Relaxed point defects in TeS4Mg2Zn3 (P1)

Each is one defect in a periodic cell, named by the atoms that it adds and removes. Nearby atoms may have rearranged, and its site needn't be the most stable one. Unless it was free, the lattice is the bulk crystal's, which may come from another functional.

One interstitial Zn atom (Mg10S20Te5Zn16, charge +2), loosely relaxed in r2SCAN:
51
Lattice="-0.0165 8.9065 5.6858 -8.925 0.0345 5.6573 4.4786 -4.4333 8.4841" pbc="T T T"
S -0.977 2.742 2.848
Mg 0.981 2.086 4.083
Zn 1.81 -0.836 4.198
Mg -4.457 0.068 4.202
Zn -2.577 3.528 4.383
S -1.731 5.342 5.583
Te -0.08 0.033 5.745
S -3.548 1.809 5.718
Zn -5.325 2.804 6.802
Mg -3.484 6.396 6.917
Zn -7.019 -0.907 6.993
Mg -0.02 4.488 7.063
Zn 1.852 -0.934 7.348
Zn -2.039 1.138 7.353
S 2.747 0.913 8.385
Te 4.419 -4.422 8.498
S -2.583 -0.815 8.47
S -6.182 0.836 8.475
S -0.949 2.777 8.54
S -2.664 8.072 8.508
S 0.931 -2.659 8.565
Te -4.495 4.444 8.581
S 0.934 6.287 8.602
Zn -0.886 -1.839 9.786
Mg 0.999 1.931 9.754
Zn -1.063 7.017 9.798
Mg -4.267 0.118 9.928
Zn 2.585 -3.428 10.071
Zn -2.576 3.522 10.081
Zn 2.624 5.247 10.092
Zn -6.384 5.474 10.055
S -1.713 -3.536 11.185
S -5.466 -1.679 11.3
S -1.721 5.349 11.253
S -5.396 7.196 11.303
Te -0.028 0.009 11.395
S -3.521 1.853 11.428
S 1.799 3.564 11.387
S -7.099 3.677 11.379
Mg -3.4 -2.478 12.548
Zn -5.384 2.638 12.611
Zn 3.551 2.57 12.617
Mg -3.467 6.431 12.574
Mg 0 4.493 12.777
Zn -1.881 1.041 12.913
S -2.672 -0.803 14.154
S -0.959 2.746 14.197
Te -4.452 4.468 14.209
Mg -4.463 0.109 15.573
Zn -2.566 3.503 15.729
S -3.54 1.834 17.059

S in place of one Mg atom (Mg9S21Te5Zn15, charge +2), loosely relaxed in r2SCAN:
50
Lattice="-0.0165 8.9065 5.6858 -8.925 0.0345 5.6573 4.4786 -4.4333 8.4841" pbc="T T T"
Te 0.006 -0.013 0.029
S -0.949 2.634 3.05
S 0.78 2.003 4.123
Mg -4.531 0.041 4.212
Zn -2.725 3.548 4.561
Te -0.013 0.137 5.625
S -1.741 5.36 5.588
S -3.59 1.765 5.742
Mg -3.541 6.375 6.917
Zn -5.443 2.567 6.97
Zn -7.021 -0.995 7.164
Zn 2.071 -0.954 7.204
Mg -0.07 4.53 7.153
Zn -1.982 1.113 7.288
S -6.108 0.777 8.309
S -2.554 -0.834 8.415
S 2.792 0.847 8.439
S 0.953 -2.585 8.472
S -2.71 8.072 8.503
S -0.958 2.746 8.552
Te -4.518 4.408 8.57
S 0.913 6.258 8.575
Zn -0.973 7.036 9.648
Zn -0.895 -1.859 9.746
Mg 1.027 1.956 9.746
Zn 2.523 -3.586 9.91
Mg -4.37 0.057 9.856
Zn -6.392 5.423 10.044
Zn -2.58 3.551 10.077
Zn 2.551 5.429 10.066
S -1.736 -3.553 11.132
S -1.693 5.443 11.207
S -5.388 -1.69 11.26
S 1.816 3.621 11.34
S -5.459 7.151 11.3
Te 0.022 -0.026 11.351
S -3.49 1.799 11.371
S -7.128 3.608 11.474
Mg -3.438 -2.467 12.508
Mg -3.491 6.427 12.531
Zn -5.305 2.517 12.625
Zn 3.52 2.618 12.601
Mg 0.003 4.508 12.722
Zn -1.859 0.996 12.886
S -2.619 -0.839 14.145
S -0.977 2.756 14.145
Te -4.531 4.469 14.16
Mg -4.349 0.07 15.581
Zn -2.603 3.488 15.676
S -3.558 1.825 17.064

S in place of one Mg atom (Mg9S21Te5Zn15, charge +4), loosely relaxed in r2SCAN:
50
Lattice="-0.0165 8.9065 5.6858 -8.925 0.0345 5.6573 4.4786 -4.4333 8.4841" pbc="T T T"
S -0.837 2.465 2.955
S 0.876 1.798 4.016
Mg -4.588 0.212 4.149
Zn -2.629 3.494 4.578
Te -0.045 0.06 5.629
S -1.641 5.295 5.579
S -3.64 1.81 5.804
Zn -5.441 2.804 6.915
Mg -3.474 6.33 6.876
Zn 2.025 -1.025 7.17
Mg 0.035 4.55 7.202
Zn -1.983 1.159 7.29
S 0.903 -2.63 8.429
S -2.604 -0.792 8.391
S 2.817 0.729 8.454
S -6.538 0.976 8.454
S -0.913 2.745 8.531
S -2.819 8.078 8.497
Te -4.523 4.455 8.64
S 0.797 6.355 8.634
Zn -0.923 -1.866 9.666
Mg 1.047 1.904 9.712
Zn -1.118 7.056 9.69
Mg -4.418 0.047 9.841
Zn 2.454 -3.619 9.894
Zn -2.526 3.549 10.041
Zn 2.401 5.456 10.086
Zn -6.265 5.605 10.184
S -1.855 -3.58 10.992
S -5.428 -1.701 11.194
S -1.739 5.413 11.221
Te 0.139 -0.138 11.31
S -3.359 1.709 11.28
S 1.813 3.579 11.299
S -5.501 7.439 11.372
S -6.544 3.988 12.028
Mg -3.494 -2.5 12.45
Mg -3.498 6.557 12.422
Zn -5.1 2.135 12.623
Zn 3.507 2.574 12.568
Mg -0.009 4.47 12.686
Zn -1.746 0.895 12.818
Zn -7.259 7.935 12.831
Te -4.903 4.549 13.821
S -2.643 -0.86 14.063
S -0.967 2.68 14.102
Te 4.367 4.464 14.124
Mg -4.309 -0.01 15.601
Zn -2.303 3.228 15.865
S -3.52 1.742 17.117

S in place of one Mg atom (Mg9S21Te5Zn15, charge -2), loosely relaxed in r2SCAN:
50
Lattice="-0.0165 8.9065 5.6858 -8.925 0.0345 5.6573 4.4786 -4.4333 8.4841" pbc="T T T"
Te -0.117 -0.013 0.138
S -1.092 2.78 2.857
Mg 0.85 2.057 4.032
Mg -4.576 0.178 4.299
Zn -2.628 3.467 4.415
S -1.816 5.37 5.588
Te 0.048 -0.014 5.705
S -3.36 1.697 5.844
Mg -3.57 6.455 6.876
Mg -0.079 4.525 7.08
Zn -7.108 -0.909 7.257
Zn 1.958 -0.918 7.266
Zn -1.729 0.948 7.311
Zn -5.087 2.33 7.374
S 2.71 0.954 8.337
S 0.898 -2.616 8.562
S -2.646 -0.82 8.555
S -6.237 0.797 8.622
S -0.952 2.774 8.565
Te -4.569 4.549 8.571
S 0.817 6.253 8.593
S -2.796 8.079 8.566
Mg 1.045 1.923 9.747
Zn -0.92 -1.838 9.825
Zn -1.022 7.134 9.798
Mg -4.44 -0.001 10.04
Zn -2.61 3.643 9.998
Zn 2.489 5.424 10.06
Zn -6.496 5.608 10.06
Zn 2.507 -3.383 10.168
S -1.785 -3.587 11.126
S -3.673 1.987 11.249
S -5.442 -1.797 11.349
S -7.212 3.733 11.3
S -1.765 5.427 11.257
Te -0.107 0.075 11.415
S 1.775 3.623 11.375
S -5.488 7.277 11.405
Mg -3.481 -2.521 12.613
Zn -5.55 2.638 12.562
Zn 3.564 2.607 12.603
Mg -3.525 6.472 12.609
Zn -2.127 1.171 12.795
Mg -0.021 4.564 12.754
S -1.666 -1.627 13.959
S -3.355 -0.38 13.994
S -1.035 2.802 14.116
Te -4.574 4.484 14.169
Zn -2.683 3.469 15.705
S -3.597 1.856 17.046

S in place of one Mg atom (Mg9S21Te5Zn15, charge -4), loosely relaxed in r2SCAN:
50
Lattice="-0.0165 8.9065 5.6858 -8.925 0.0345 5.6573 4.4786 -4.4333 8.4841" pbc="T T T"
Te -0.026 -0.009 0.101
S -1.391 2.792 2.863
Mg -4.556 -0.089 4.381
Zn -2.736 3.496 4.509
Te 0.082 0.248 5.61
S -1.75 5.395 5.572
S -3.574 1.75 5.783
Mg -3.453 6.56 6.866
Zn -5.455 2.484 7.077
Zn 1.802 -0.816 7.22
Mg -0.14 4.513 7.223
Zn -1.797 0.959 7.251
S -5.389 -0.123 7.851
Te -4.299 4.545 8.378
S 0.945 -2.66 8.503
S 2.873 0.818 8.514
S -7.132 2.55 8.562
S -2.706 8.108 8.581
S -2.397 -0.837 8.662
S -0.98 2.725 8.661
S 0.76 6.243 8.683
Mg 1.1 1.957 9.717
Zn -6.628 4.589 9.694
Zn -0.738 -1.839 9.872
Mg -4.385 0.018 9.96
Zn -0.976 7.206 9.989
Zn 2.531 -3.413 10.136
Zn -2.617 3.701 10.096
Zn 2.505 5.499 10.087
S -5.581 6.795 10.976
S -1.673 -3.547 11.263
S -3.684 1.968 11.335
S -5.447 -1.69 11.396
Te -0.046 0.146 11.425
S 1.764 3.658 11.381
S -1.914 5.536 11.388
S -7.215 3.678 11.747
Mg -3.461 -2.479 12.557
Zn 3.575 2.616 12.587
Zn -5.486 2.633 12.746
Mg -0.111 4.61 12.711
Zn -7.065 7.566 12.651
Zn -2.018 1.148 12.751
Mg -3.902 6.837 12.77
S -2.605 -0.721 13.915
S -0.999 2.824 14.139
Te -4.492 4.555 14.295
Mg -4.167 -0.358 15.799
Zn -2.594 3.526 15.766
S -3.602 1.796 16.976

S in place of one Mg atom (Mg9S21Te5Zn15, charge +1, atomic moments summing to 0.7 μB), loosely relaxed in r2SCAN:
50
Lattice="-0.0165 8.9065 5.6858 -8.925 0.0345 5.6573 4.4786 -4.4333 8.4841" pbc="T T T"
S -1.171 2.607 2.906
S 0.483 2.005 4.066
Mg -4.476 0.036 4.225
Zn -2.751 3.555 4.508
Te -0.085 0.12 5.603
S -1.716 5.325 5.567
S -3.585 1.787 5.731
Te -0.002 8.868 5.713
Mg -3.506 6.342 6.898
Zn -5.439 2.542 6.989
Mg 0.011 4.516 7.115
Zn -6.975 -0.958 7.192
Zn 2.045 -0.922 7.178
Zn -1.978 1.096 7.278
S -6.068 0.791 8.333
S 0.926 -2.58 8.434
S -2.569 -0.829 8.445
S 2.795 0.856 8.434
S -0.952 2.754 8.527
S -2.7 8.046 8.472
Te -4.504 4.41 8.554
S 0.929 6.265 8.576
Zn -0.9 -1.855 9.744
Mg 1.026 1.969 9.725
Zn -0.96 7.03 9.657
Zn 2.507 -3.587 9.873
Mg -4.381 0.079 9.873
Zn -2.578 3.537 10.06
Zn -6.352 5.393 10.102
Zn 2.563 5.432 10.064
S -1.693 -3.546 11.171
S -1.702 5.42 11.203
S -5.384 -1.688 11.279
Te -0.024 0.015 11.337
S 1.829 3.612 11.34
S -5.424 7.168 11.309
S -3.493 1.818 11.394
S -7.018 3.68 11.54
Mg -3.433 -2.478 12.526
Zn -5.296 2.593 12.649
Zn 3.545 2.593 12.595
Mg -3.481 6.423 12.556
Mg -0.001 4.495 12.707
Zn -1.885 1.007 12.906
S -2.625 -0.842 14.16
S -0.955 2.751 14.161
Te -4.453 4.479 14.236
Mg -4.376 0.041 15.594
Zn -2.563 3.478 15.734
S -3.529 1.783 17.079

S in place of one Mg atom (Mg9S21Te5Zn15, charge +3, atomic moments summing to 0.7 μB), loosely relaxed in r2SCAN:
50
Lattice="-0.0165 8.9065 5.6858 -8.925 0.0345 5.6573 4.4786 -4.4333 8.4841" pbc="T T T"
S -1.047 2.551 2.991
Mg -4.546 0.199 4.143
S 0.599 1.905 4.093
Zn -2.681 3.542 4.559
Te -0.095 0.09 5.617
S -1.666 5.326 5.58
Te -0.059 8.904 5.71
S -3.606 1.816 5.763
Mg -3.493 6.338 6.88
Zn -5.458 2.601 6.976
Zn 2.009 -1.006 7.149
Zn -7.072 -0.895 7.188
Mg 0.023 4.564 7.186
Zn -1.984 1.124 7.274
S 0.916 -2.629 8.421
S -2.578 -0.835 8.391
S -6.145 0.858 8.352
S 2.796 0.727 8.469
S -0.923 2.746 8.511
S -2.795 8.073 8.474
Te -4.52 4.425 8.582
S 0.829 6.373 8.6
Zn -0.905 -1.872 9.67
Mg 1.026 1.922 9.721
Zn -1.079 7.066 9.672
Mg -4.389 0.02 9.823
Zn 2.48 -3.575 9.912
Zn -2.548 3.545 10.024
Zn 2.393 5.472 10.079
Zn -6.244 5.551 10.136
S -1.844 -3.571 11.02
S -5.42 -1.716 11.219
S -1.72 5.405 11.194
Te 0.066 -0.089 11.316
S -3.375 1.713 11.301
S 1.826 3.589 11.309
S -5.465 7.379 11.286
S -6.563 3.975 12.013
Mg -3.481 6.553 12.393
Mg -3.494 -2.498 12.494
Zn -5.141 2.122 12.61
Zn 3.528 2.619 12.61
Mg -0.01 4.475 12.684
Zn -1.8 0.896 12.864
Te -4.917 4.553 13.793
S -2.632 -0.877 14.119
S -0.991 2.702 14.116
Mg -4.335 -0.039 15.623
Zn -2.312 3.241 15.898
S -3.539 1.738 17.116

S in place of one Mg atom (Mg9S21Te5Zn15, charge -1, atomic moments summing to 0.7 μB), loosely relaxed in r2SCAN:
50
Lattice="-0.0165 8.9065 5.6858 -8.925 0.0345 5.6573 4.4786 -4.4333 8.4841" pbc="T T T"
Te -0.099 -0.019 0.111
S -1.075 2.803 2.823
Mg 0.861 2.072 4.012
Mg -4.515 0.083 4.268
Zn -2.568 3.458 4.418
S -1.785 5.344 5.597
Te 0.026 0.013 5.682
S -3.403 1.704 5.801
Mg -3.52 6.447 6.88
Mg -0.057 4.497 7.103
Zn -7.094 -0.917 7.234
Zn 1.909 -0.919 7.248
Zn -1.764 0.94 7.295
Zn -5.018 2.424 7.302
S 2.674 0.929 8.36
S -6.233 0.881 8.501
S -2.735 8.071 8.544
S 0.897 -2.606 8.577
S -2.653 -0.83 8.55
S -0.954 2.734 8.577
Te -4.532 4.565 8.593
S 0.842 6.251 8.582
Zn -0.939 -1.856 9.816
Mg 1.022 1.902 9.795
Zn -0.988 7.108 9.801
Mg -4.483 0.017 9.969
Zn -2.586 3.614 10.021
Zn 2.488 5.399 10.056
Zn -6.49 5.585 10.092
Zn 2.535 -3.378 10.151
S -1.761 -3.589 11.171
S -5.475 -1.764 11.311
S -3.675 1.947 11.273
S -7.199 3.707 11.315
S -1.745 5.406 11.261
S 1.78 3.6 11.392
S -5.465 7.25 11.411
Te -0.143 0.008 11.5
Mg -3.54 -2.554 12.535
Zn -5.556 2.628 12.597
Zn 3.574 2.574 12.605
Mg -3.509 6.436 12.618
Zn -2.097 1.293 12.832
Mg 0 4.572 12.765
S -1.882 -1.454 13.965
S -3.517 -0.238 14.012
S -1.01 2.823 14.169
Te -4.556 4.461 14.195
Zn -2.683 3.467 15.758
S -3.579 1.821 17.061

S in place of one Mg atom (Mg9S21Te5Zn15, charge -3, atomic moments summing to 0.7 μB), loosely relaxed in r2SCAN:
50
Lattice="-0.0165 8.9065 5.6858 -8.925 0.0345 5.6573 4.4786 -4.4333 8.4841" pbc="T T T"
Te -0.031 -0.025 0.09
S -1.201 2.69 2.839
Mg -4.518 -0.063 4.325
Zn -2.61 3.445 4.472
Te 0.094 0.233 5.624
S -1.752 5.361 5.595
S -3.545 1.745 5.738
Mg -3.526 6.409 6.907
Zn -5.583 2.354 7.037
Zn 1.818 -0.839 7.206
Zn -1.802 0.982 7.227
Mg -0.107 4.524 7.237
S -5.454 0.065 7.877
Te -4.457 4.361 8.441
S 0.956 -2.661 8.51
S 2.866 0.833 8.501
S -2.712 8.022 8.549
S -2.417 -0.812 8.646
S -7.317 2.763 8.619
S -0.996 2.741 8.65
S 0.784 6.264 8.684
Mg 1.085 1.981 9.701
Zn -0.756 -1.844 9.842
Zn -6.673 4.839 9.847
Mg -4.362 0.033 9.972
Zn -0.969 7.194 9.994
Zn 2.523 -3.483 10.098
Zn -2.618 3.656 10.123
Zn 2.502 5.491 10.094
S -5.58 6.871 11.023
S -1.66 -3.543 11.236
S -5.441 -1.684 11.372
Te 0.059 0.084 11.397
S -3.616 1.92 11.391
S 1.744 3.661 11.379
S -1.917 5.517 11.372
S -7.184 3.67 11.772
Mg -3.472 -2.514 12.514
Zn 3.517 2.625 12.607
Mg -0.12 4.59 12.731
Zn -7.075 7.632 12.698
Zn -1.918 1.071 12.766
Zn -5.421 2.657 12.754
Mg -3.867 6.857 12.759
S -2.578 -0.799 13.911
S -0.999 2.779 14.156
Te -4.482 4.589 14.287
Mg -4.235 -0.177 15.663
Zn -2.596 3.547 15.753
S -3.632 1.856 16.991

S in place of one Zn atom (Mg10S21Te5Zn14, charge +2), loosely relaxed in r2SCAN:
50
Lattice="-0.0165 8.9065 5.6858 -8.925 0.0345 5.6573 4.4786 -4.4333 8.4841" pbc="T T T"
S -0.978 2.716 2.833
Mg 0.992 2.033 4.047
Mg -4.563 -0.005 4.143
Zn -2.549 3.538 4.35
S -3.677 1.836 5.517
S -1.718 5.329 5.564
Te -0.031 8.886 5.719
Te -0.108 -0.054 5.791
Zn -5.418 2.619 6.925
Mg -3.488 6.378 6.88
Mg 0.036 4.548 7.078
Zn -7.057 -0.921 7.198
Zn 1.987 -0.986 7.343
S -1.937 0.813 7.256
S -2.552 -0.87 8.393
S -6.21 0.916 8.389
S 2.777 0.908 8.375
S 0.971 -2.689 8.538
Te -4.475 4.43 8.537
S -2.699 8.057 8.503
S -0.823 2.806 8.614
S 0.885 6.308 8.622
Zn -1.071 6.94 9.694
Mg 1.12 1.968 9.799
Zn -0.729 -1.935 9.872
Mg -4.497 0.142 9.913
Zn -2.584 3.476 10.037
Zn -6.373 5.443 10.038
Zn 2.623 -3.481 10.054
Zn 2.524 5.448 10.097
S -1.797 -3.522 11.15
S -1.713 5.312 11.214
S -5.477 -1.633 11.299
S -5.48 7.198 11.331
Te -0.035 0.025 11.371
S -3.527 1.818 11.388
S -7.108 3.634 11.352
S 1.856 3.63 11.388
Mg -3.549 6.291 12.428
Mg -3.504 -2.44 12.546
Zn -5.368 2.645 12.581
Zn 3.578 2.589 12.623
Mg 0.011 4.465 12.746
Zn -1.914 1.016 12.918
S -2.653 -0.814 14.153
S -0.978 2.743 14.171
Te -4.518 4.502 14.229
Mg -4.431 0.085 15.568
Zn -2.603 3.494 15.685
S -3.531 1.827 17.041

S in place of one Zn atom (Mg10S21Te5Zn14, charge +1, atomic moments summing to 0.7 μB), relaxed in r2SCAN:
50
Lattice="-0.0165 8.9065 5.6858 -8.925 0.0345 5.6573 4.4786 -4.4333 8.4841" pbc="T T T"
Te -0.012 -0.002 0.041
S -0.985 2.727 2.861
Mg 0.966 2.014 4.089
Mg -4.509 0.045 4.207
Zn -2.613 3.56 4.359
S -3.71 1.903 5.535
S -1.737 5.374 5.539
Te -0.065 -0.143 5.798
Zn -5.421 2.644 6.902
Mg -3.493 6.396 6.889
Mg 0.032 4.617 7.054
Zn -7.04 -0.879 7.208
Zn 1.995 -1.008 7.318
S -1.814 0.549 7.392
S -2.573 -1.11 8.439
S -6.206 0.944 8.413
S 2.746 0.898 8.374
Te -4.496 4.452 8.538
S -2.684 8.053 8.524
S 0.986 -2.701 8.561
S -0.824 2.965 8.557
S 0.919 6.343 8.607
Mg 1.045 2.049 9.719
Zn -1.035 6.945 9.719
Zn -0.757 -1.952 9.877
Mg -4.458 0.109 9.88
Zn -2.551 3.494 9.986
Zn -6.38 5.459 10.032
Zn 2.63 -3.476 10.085
Zn 2.531 5.456 10.089
S -1.765 -3.567 11.183
S -1.726 5.315 11.223
S -5.421 -1.653 11.296
Te -0.04 0.068 11.306
S -3.53 1.825 11.345
S -7.114 3.65 11.347
S -5.484 7.209 11.335
S 1.838 3.648 11.376
Mg -3.59 6.228 12.425
Mg -3.46 -2.445 12.552
Zn -5.384 2.608 12.562
Zn 3.554 2.623 12.608
Mg 0.004 4.484 12.748
Zn -1.908 1.02 12.876
S -2.676 -0.779 14.147
S -0.979 2.746 14.158
Te -4.54 4.442 14.231
Mg -4.463 0.091 15.571
Zn -2.596 3.487 15.688
S -3.551 1.833 17.044

Te in place of one Mg atom (Mg9S20Te6Zn15, charge +2), loosely relaxed in r2SCAN:
50
Lattice="-0.0165 8.9065 5.6858 -8.925 0.0345 5.6573 4.4786 -4.4333 8.4841" pbc="T T T"
S -1.186 2.72 2.821
Mg -4.49 0.045 4.205
Zn -2.73 3.55 4.478
Te 0.01 0.092 5.627
S -1.76 5.336 5.581
S -3.567 1.774 5.719
Te -0.038 8.876 5.737
Zn -5.399 2.582 6.917
Mg -3.545 6.356 6.916
Zn 2.032 -0.972 7.204
Mg -0.107 4.536 7.167
Zn -1.961 1.123 7.266
S -6.028 0.705 8.295
S 0.922 -2.615 8.448
S -2.533 -0.825 8.395
S 2.737 0.875 8.396
S -2.705 8.046 8.491
S -0.975 2.747 8.555
Te -4.54 4.389 8.584
S 0.915 6.235 8.593
Te -7.852 2.14 9.613
Zn -0.886 -1.865 9.742
Zn -0.976 7.03 9.658
Mg 1.004 1.959 9.754
Zn 2.492 -3.538 9.937
Mg -4.289 0.001 9.909
Zn -2.59 3.533 10.088
Zn 2.568 5.414 10.09
Zn -6.377 5.484 10.056
S -1.71 -3.545 11.163
S -1.706 5.422 11.199
S -5.377 -1.704 11.292
S -5.437 7.182 11.316
Te -0.051 0 11.355
S -3.516 1.804 11.396
S 1.818 3.606 11.35
S -7.073 3.706 11.558
Mg -3.429 -2.497 12.543
Mg -3.48 6.415 12.543
Zn 3.522 2.601 12.617
Zn -5.268 2.57 12.702
Mg -0.014 4.482 12.718
Zn -7.088 7.844 12.819
Zn -1.892 0.993 12.92
S -2.653 -0.849 14.187
S -0.985 2.742 14.166
Te -4.472 4.49 14.225
Mg -4.452 0.09 15.556
Zn -2.581 3.49 15.724
S -3.566 1.802 17.071

Te in place of one Mg atom (Mg9S20Te6Zn15, charge +1, atomic moments summing to 0.6 μB), relaxed in r2SCAN:
50
Lattice="-0.0165 8.9065 5.6858 -8.925 0.0345 5.6573 4.4786 -4.4333 8.4841" pbc="T T T"
S -1.196 2.746 2.763
Mg -4.459 0.055 4.216
Zn -2.692 3.533 4.454
S -1.748 5.335 5.569
Te -0.033 -0.019 5.718
S -3.524 1.777 5.715
Te -0.039 8.872 5.74
Zn -5.36 2.608 6.873
Mg -3.521 6.363 6.914
Zn 1.923 -0.965 7.197
Zn -1.9 1.015 7.245
Mg -0.097 4.511 7.158
S -6.018 0.763 8.248
S 2.74 0.864 8.398
S 0.911 -2.654 8.499
S -2.608 -0.845 8.476
S -0.981 2.717 8.541
S -2.688 8.019 8.513
Te -4.517 4.414 8.565
S 0.903 6.226 8.595
Te -7.774 2.342 9.432
Mg 1.004 1.947 9.741
Zn -0.911 -1.873 9.751
Zn -0.947 7.053 9.763
Mg -4.375 0.008 9.933
Zn 2.494 -3.553 9.97
Zn -2.591 3.503 10.072
Zn 2.559 5.421 10.089
Zn -6.348 5.525 10.059
S -1.711 -3.556 11.191
S -1.728 5.359 11.21
S -5.409 -1.715 11.324
S 1.811 3.598 11.35
S -5.413 7.212 11.341
Te -0.046 -0.001 11.356
S -3.544 1.801 11.398
S -7.06 3.76 11.515
Mg -3.449 -2.5 12.543
Zn 3.53 2.605 12.609
Mg -3.462 6.411 12.564
Zn -5.318 2.572 12.688
Mg -0.018 4.481 12.728
Zn -7.084 7.859 12.848
Zn -1.899 0.999 12.899
S -2.643 -0.843 14.158
S -0.981 2.731 14.171
Te -4.487 4.481 14.223
Mg -4.431 0.083 15.558
Zn -2.583 3.505 15.717
S -3.551 1.822 17.064

Te in place of one Zn atom (Mg10S20Te6Zn14, charge +4), loosely relaxed in r2SCAN:
50
Lattice="-0.0165 8.9065 5.6858 -8.925 0.0345 5.6573 4.4786 -4.4333 8.4841" pbc="T T T"
S -1.021 2.77 2.825
Mg -4.601 0.223 4.292
Zn -2.583 3.532 4.414
S -1.714 5.316 5.649
Te -0.015 0.029 5.667
S -3.525 1.834 5.729
Te -0.014 8.767 5.897
Mg -3.601 6.341 6.767
Zn -5.379 2.604 6.938
Mg 0.086 4.353 6.976
Zn -6.8 -0.974 7.12
Zn 1.963 -1.027 7.324
Zn -2.036 1.071 7.312
S -6.071 0.828 8.348
S 2.651 0.931 8.316
S 1.824 5.774 8.35
S -2.608 -0.816 8.501
S -0.937 2.742 8.501
Te -4.516 4.471 8.51
S -2.842 8.13 8.504
S 0.892 -2.638 8.578
Mg -7.889 1.981 9.421
Te -0.982 7.062 9.627
Zn -0.912 -1.77 9.812
Mg 0.97 1.931 9.783
Mg -4.389 0.066 9.944
Zn -2.66 3.414 9.921
Zn 2.612 -3.331 9.998
Zn -6.432 5.412 9.963
Zn 2.687 5.373 10.584
S -7.157 3.513 11.139
S -5.421 7.184 11.143
S -1.803 -3.483 11.178
S -1.812 5.407 11.209
Te -0.037 0.032 11.443
S -3.533 1.859 11.404
S -5.348 -1.659 11.461
S 1.779 3.538 11.479
Zn -5.498 2.528 12.407
Mg -3.568 6.609 12.548
Mg -3.445 -2.521 12.724
Zn 3.536 2.555 12.721
Mg 0.003 4.523 12.818
Zn -1.95 0.973 12.918
Te -4.902 4.616 13.998
S -2.656 -0.811 14.234
S -1.145 2.837 14.155
Mg -4.524 0.115 15.504
Zn -2.405 3.43 15.979
S -3.637 1.85 17.025

Te in place of one Zn atom (Mg10S20Te6Zn14, charge +2), loosely relaxed in r2SCAN:
50
Lattice="-0.0165 8.9065 5.6858 -8.925 0.0345 5.6573 4.4786 -4.4333 8.4841" pbc="T T T"
S -0.988 2.649 2.887
Mg 1.012 1.94 4.095
Mg -4.405 0.059 4.288
Zn -2.576 3.45 4.411
S -1.742 5.279 5.602
Te -0.048 -0.007 5.691
S -3.575 1.816 5.747
Te -0.048 8.861 5.724
Zn -5.419 2.619 6.937
Mg -3.451 6.381 6.89
Mg 0 4.479 7.118
Zn -7.04 -0.92 7.212
Zn 1.861 -0.943 7.17
Zn -1.911 1.022 7.204
S -6.204 0.928 8.359
S 2.713 0.87 8.388
S 0.953 -2.647 8.515
S -2.652 -0.818 8.471
S -1 2.73 8.504
Te -4.572 4.497 8.529
S -2.696 8.054 8.496
S 0.963 6.233 8.562
Zn -0.842 -1.693 9.616
Mg 0.96 1.96 9.703
Zn -0.925 7.069 9.736
Mg -4.471 0.08 9.845
Zn 2.576 -3.468 10.05
Zn -2.617 3.535 9.99
Zn -6.379 5.409 10.149
Zn 2.524 5.501 10.147
S -1.74 5.362 11.15
S -1.649 -3.307 11.236
S -5.415 -1.658 11.308
S -3.551 1.823 11.327
S 1.835 3.613 11.286
Te 0.027 0 11.368
S -7.077 3.603 11.43
S -5.445 7.18 11.36
Mg -3.394 6.486 12.495
Mg -3.532 -2.415 12.617
Zn -5.382 2.47 12.562
Mg 0.062 4.638 12.594
Zn -1.953 0.91 12.747
Zn 3.389 2.6 12.706
S -0.825 2.709 13.866
S -2.665 -0.771 14.173
Te -4.407 4.415 14.252
Mg -4.559 -0.053 15.543
Te -2.37 3.387 15.843
S -3.765 1.614 17.203

Te in place of one Zn atom (Mg10S20Te6Zn14, charge +3, atomic moments summing to 0.6 μB), loosely relaxed in r2SCAN:
50
Lattice="-0.0165 8.9065 5.6858 -8.925 0.0345 5.6573 4.4786 -4.4333 8.4841" pbc="T T T"
S -1.005 2.809 2.804
Mg -4.579 0.227 4.203
Zn -2.579 3.535 4.4
Te -0.042 0.035 5.62
S -1.709 5.317 5.64
S -3.522 1.829 5.699
Te 0.011 8.792 5.863
Mg -3.564 6.348 6.821
Zn -5.33 2.617 6.951
Mg 0.073 4.385 7.02
Zn -6.796 -0.961 7.112
Zn 1.914 -0.945 7.247
Zn -1.98 1.056 7.255
S -6.078 0.852 8.345
S 2.663 0.948 8.327
S -2.921 8.303 8.282
S 1.785 5.816 8.365
S 0.907 -2.578 8.519
S -2.617 -0.815 8.461
S -0.943 2.732 8.509
Te -4.438 4.458 8.568
Mg -7.91 1.975 9.435
Zn -0.914 -1.766 9.759
Mg 0.968 1.938 9.781
Te -1.277 7.024 9.751
Zn 2.633 -3.266 9.934
Mg -4.399 0.045 9.909
Zn -2.597 3.387 10.041
Zn -6.388 5.414 9.983
Zn 2.625 5.39 10.593
S -1.84 -3.456 11.137
S -7.179 3.53 11.149
S -5.38 7.203 11.142
S -5.363 -1.649 11.448
Te -0.049 0.021 11.427
S -3.57 1.792 11.423
S 1.804 3.515 11.493
S -1.788 5.128 11.469
Zn -5.509 2.557 12.421
Mg -3.514 6.534 12.519
Mg -3.451 -2.5 12.704
Zn 3.571 2.555 12.724
Zn -1.96 0.948 12.917
Mg 0.06 4.45 12.914
Te -4.948 4.649 14.009
S -1.12 2.747 14.202
S -2.633 -0.829 14.251
Mg -4.501 0.135 15.494
Zn -2.383 3.423 15.984
S -3.602 1.839 17.034
